Relaxed structures: P42/mmc PtS(101) on Pm-3m CsPbF3(100)

2 cells of PtS(101) on 2 of CsPbF3(100), with [10-1] along [011]; the film is strained by −2.3% and −3.5% in the plane and +3.7% along its normal. The learned potential PET-MAD placed the film on the substrate, for up to three pairs of terminations. DFT then relaxed up to 6 Å on each side of the interface, with the rest of the substrate held and the rest of the film rigid, and the same atoms of each slab alone.

The interface (8 Cs, 24 F, 8 Pb, 32 Pt and 32 S atoms), relaxed in r2SCAN+rVV10:
104
Lattice="4.8015 4.8015 0 -4.8015 4.8015 0 0 0 56" pbc="T T F"
F 2.376 2.401 6.756
F 2.376 7.202 6.756
Cs -4.78 4.804 6.92
Cs 0.022 4.804 6.92
F 0.057 2.371 8.942
F -2.455 4.824 8.947
F 2.346 4.824 8.947
F 0.057 7.172 8.942
Pb -2.368 2.416 9.055
Pb -2.368 7.218 9.055
Cs 0 0 11.596
F -2.401 2.401 11.596
F 2.401 2.401 11.596
Cs 0 4.801 11.596
Pb -2.401 2.401 13.996
F 0 2.401 13.996
Pb 2.401 2.401 13.996
F -2.401 4.801 13.996
F 2.401 4.801 13.996
F 0 7.202 13.996
Cs 0 0 16.397
F -2.401 2.401 16.397
F 2.401 2.401 16.397
Cs 0 4.801 16.397
Pb -2.401 2.401 18.798
F 0 2.401 18.798
Pb 2.401 2.401 18.798
F -2.401 4.801 18.798
F 2.401 4.801 18.798
F 0 7.202 18.798
Cs 0.001 4.807 21.016
Cs 4.752 4.76 21.022
F 2.097 6.855 21.142
F -2.132 7.455 21.359
F -0.133 2.438 22.669
F -2.374 4.65 22.659
Pb -2.34 2.448 23.422
Pb -2.637 6.955 23.698
F 2.194 4.473 24.465
F -0.312 6.98 24.465
S -0.705 1.662 25.703
S -3.118 4.077 25.704
Pt 2.605 4.957 26.498
Pt 0.176 7.386 26.497
Pt -3.422 6.161 26.634
Pt -1.044 3.737 26.659
S 1.093 3.486 27.392
S -1.295 5.874 27.392
S 2.999 5.376 28.67
S 0.599 7.776 28.67
Pt -2.087 2.69 29.523
Pt -4.49 5.088 29.529
Pt 1.517 3.886 29.608
Pt -0.89 6.293 29.608
S 0 2.376 30.46
S -2.4 4.777 30.46
S 1.896 4.266 31.858
S -0.505 6.667 31.858
Pt 0.387 2.761 32.726
Pt -2.014 5.162 32.726
Pt 1.591 6.36 32.724
Pt -0.809 8.761 32.724
S -1.117 1.252 33.594
S -3.518 3.652 33.594
S 0.725 3.095 34.994
S -1.676 5.496 34.994
Pt -0.784 1.591 35.861
Pt -3.185 3.991 35.861
Pt 0.42 5.189 35.859
Pt -1.981 7.59 35.859
S 2.513 4.882 36.73
S 0.113 7.283 36.73
S -0.446 1.924 38.129
S -2.847 4.325 38.129
Pt -0.751 4.018 38.995
Pt 2.846 5.221 38.996
Pt -3.151 6.419 38.995
Pt 0.445 7.622 38.996
S 1.342 3.711 39.865
S -1.059 6.112 39.865
S 3.184 5.555 41.264
S 0.783 7.955 41.264
Pt -1.922 2.847 42.13
Pt 1.675 4.05 42.131
Pt -4.322 5.248 42.13
Pt -0.725 6.451 42.131
S 0.171 2.54 43
S -2.229 4.941 43
S 2.062 4.439 44.377
S -0.338 6.84 44.377
Pt 0.564 2.941 45.245
Pt -1.837 5.341 45.245
Pt 1.756 6.533 45.267
Pt -0.645 8.934 45.267
S -0.936 1.441 46.107
S -3.337 3.841 46.107
S 0.97 3.346 47.498
S -1.431 5.747 47.498
Pt -0.565 1.808 48.298
Pt -2.966 4.209 48.298
Pt 0.696 5.473 48.317
Pt -1.704 7.874 48.317
S 2.784 5.159 49.245
S 0.384 7.56 49.245

The strained slab of P42/mmc PtS(101) alone (32 Pt and 32 S atoms), relaxed in r2SCAN+rVV10:
64
Lattice="4.8015 4.8015 0 -4.8015 4.8015 0 0 0 38.4" pbc="T T F"
S -0.709 1.667 7.409
S -3.111 4.069 7.409
Pt -1.028 3.75 8.345
Pt 2.658 5.018 8.331
Pt -3.428 6.152 8.343
Pt 0.24 7.435 8.331
S 1.106 3.483 9.123
S -1.296 5.885 9.123
S 3.009 5.381 10.5
S 0.608 7.782 10.499
Pt -2.072 2.7 11.299
Pt -4.474 5.1 11.3
Pt 1.519 3.889 11.367
Pt -0.882 6.29 11.367
S 0.015 2.387 12.229
S -2.385 4.787 12.229
S 1.906 4.267 13.627
S -0.495 6.668 13.627
Pt 0.397 2.763 14.494
Pt -2.004 5.163 14.494
Pt 1.601 6.361 14.493
Pt -0.8 8.762 14.493
S -1.107 1.253 15.363
S -3.508 3.653 15.363
S 0.735 3.096 16.762
S -1.666 5.497 16.762
Pt -0.774 1.591 17.629
Pt -3.175 3.992 17.629
Pt 0.43 5.19 17.628
Pt -1.971 7.591 17.628
S 2.523 4.883 18.498
S 0.122 7.284 18.498
S -0.436 1.925 19.897
S -2.837 4.326 19.897
Pt -0.741 4.019 20.763
Pt 2.856 5.222 20.765
Pt -3.142 6.42 20.763
Pt 0.455 7.623 20.765
S 1.352 3.712 21.633
S -1.049 6.113 21.633
S 3.194 5.556 23.032
S 0.793 7.957 23.032
Pt -1.912 2.848 23.898
Pt 1.685 4.051 23.9
Pt -4.313 5.249 23.898
Pt -0.716 6.452 23.9
S 0.181 2.541 24.768
S -2.22 4.942 24.768
S 2.072 4.441 26.145
S -0.329 6.841 26.145
Pt 0.574 2.942 27.013
Pt -1.827 5.343 27.013
Pt 1.766 6.534 27.036
Pt -0.635 8.935 27.036
S -0.926 1.442 27.875
S -3.327 3.842 27.875
S 0.98 3.347 29.267
S -1.421 5.748 29.267
Pt -0.556 1.809 30.067
Pt -2.956 4.21 30.067
Pt 0.706 5.474 30.085
Pt -1.695 7.875 30.085
S 2.794 5.16 31.014
S 0.394 7.561 31.014

The interface (8 Cs, 24 F, 8 Pb, 32 Pt and 32 S atoms), relaxed in r2SCAN+rVV10:
104
Lattice="4.8015 4.8015 0 -4.8015 4.8015 0 0 0 56" pbc="T T F"
Pb 2.391 2.399 6.744
Pb 2.391 7.2 6.744
F -0.001 2.4 7.154
F -2.412 4.804 7.153
F 2.389 4.804 7.153
F -0.001 7.201 7.154
F 2.397 2.399 8.952
F 2.397 7.201 8.952
Cs -0.006 4.801 9.092
Cs 4.796 4.801 9.092
Pb -2.401 2.401 11.442
F 0 2.401 11.442
Pb 2.401 2.401 11.442
F -2.401 4.801 11.442
F 2.401 4.801 11.442
F 0 7.202 11.442
Cs 0 0 13.843
F -2.401 2.401 13.843
F 2.401 2.401 13.843
Cs 0 4.801 13.843
Pb -2.401 2.401 16.244
F 0 2.401 16.244
Pb 2.401 2.401 16.244
F -2.401 4.801 16.244
F 2.401 4.801 16.244
F 0 7.202 16.244
Cs 0 0 18.645
F -2.401 2.401 18.645
F 2.401 2.401 18.645
Cs 0 4.801 18.645
F -2.394 4.708 20.395
F 0.047 2.51 20.698
F 2.402 4.595 20.733
F -0.027 7.302 20.691
Pb -2.389 7.133 20.908
Pb -2.404 2.463 20.997
F -2.409 3.557 23.037
Cs 0.086 4.791 23.028
Cs 0 0.171 23.127
F 0.692 2.49 24.523
S 2.443 4.649 25.61
S -0.009 7.029 25.687
Pt 0.999 3.101 26.473
Pt -1.5 5.6 26.584
Pt 2.1 6.715 26.596
Pt -0.312 9.112 26.633
S -0.566 1.648 27.366
S -2.983 4.037 27.386
S 1.326 3.567 28.648
S -1.071 5.956 28.752
Pt 1.05 5.678 29.524
Pt -1.364 8.079 29.532
Pt -0.157 2.08 29.592
Pt -2.561 4.46 29.615
S 3.138 5.37 30.457
S 0.726 7.762 30.466
S 0.221 2.453 31.859
S -2.18 4.853 31.859
Pt -0.084 4.547 32.724
Pt 3.513 5.749 32.726
Pt -2.484 6.947 32.724
Pt 1.113 8.15 32.726
S 2.009 4.239 33.595
S -0.391 6.64 33.595
S -0.95 1.282 34.994
S -3.351 3.682 34.994
Pt -1.255 3.376 35.86
Pt 2.342 4.578 35.861
Pt -3.655 5.776 35.86
Pt -0.058 6.979 35.861
S 0.838 3.068 36.73
S -1.562 5.469 36.73
S 2.68 4.912 38.129
S 0.279 7.313 38.129
Pt 1.171 3.407 38.996
Pt -1.229 5.808 38.996
Pt 2.376 7.006 38.995
Pt -0.025 9.407 38.995
S -0.333 1.897 39.865
S -2.733 4.298 39.865
S 1.509 3.741 41.264
S -0.892 6.142 41.264
Pt 0 2.236 42.132
Pt -2.4 4.637 42.132
Pt 1.205 5.835 42.13
Pt -1.196 8.236 42.13
S 3.298 5.528 43
S 0.897 7.929 43
S 0.387 2.626 44.377
S -2.013 5.027 44.377
Pt -1.111 1.127 45.245
Pt -3.512 3.528 45.245
Pt 0.081 4.72 45.268
Pt -2.32 7.12 45.268
S 2.19 4.428 46.107
S -0.21 6.829 46.107
S -0.705 1.533 47.498
S -3.106 3.933 47.498
Pt -0.979 3.66 48.317
Pt 2.561 4.796 48.299
Pt -3.379 6.061 48.317
Pt 0.16 7.197 48.299
S 1.11 3.346 49.246
S -1.291 5.746 49.246
